Relaxed structures from a DFT study of the gas-phase addition WOCl4 + BH3 → WH(BH2O)Cl4

They can include metastable forms and fragments. Learned potentials proposed many of the starting structures.

A free molecule (1 B, 4 Cl, 3 H, 1 O and 1 W atoms, singlet), relaxed in ωB97X-D3(BJ):
10
pbc="F F F"
W 0.699 0.005 0.708
B -1.432 0.161 -1.642
H -2.608 0.333 -1.504
H -0.896 -0.066 -2.688
O -0.645 0.223 -0.534
Cl -0.266 -1.95 1.455
Cl 2.529 0.065 2.056
Cl 1.928 -1.343 -0.709
Cl 0.785 2.278 0.699
H -0.094 0.294 2.16

An intermediate (1 B, 4 Cl, 3 H, 1 O and 1 W atoms, singlet), relaxed in ωB97X-D3(BJ):
10
pbc="F F F"
W 0.367 0.63 -0.545
Cl 2.38 -0.36 -0.168
Cl -1.752 1.228 -1.115
Cl 1.237 2.659 -0.934
Cl 0.39 -0.505 -2.549
O -0.036 0.612 1.182
B -0.58 -0.806 1.18
H -0.382 -1.069 -0.123
H -1.77 -0.827 1.316
H 0.147 -1.563 1.756
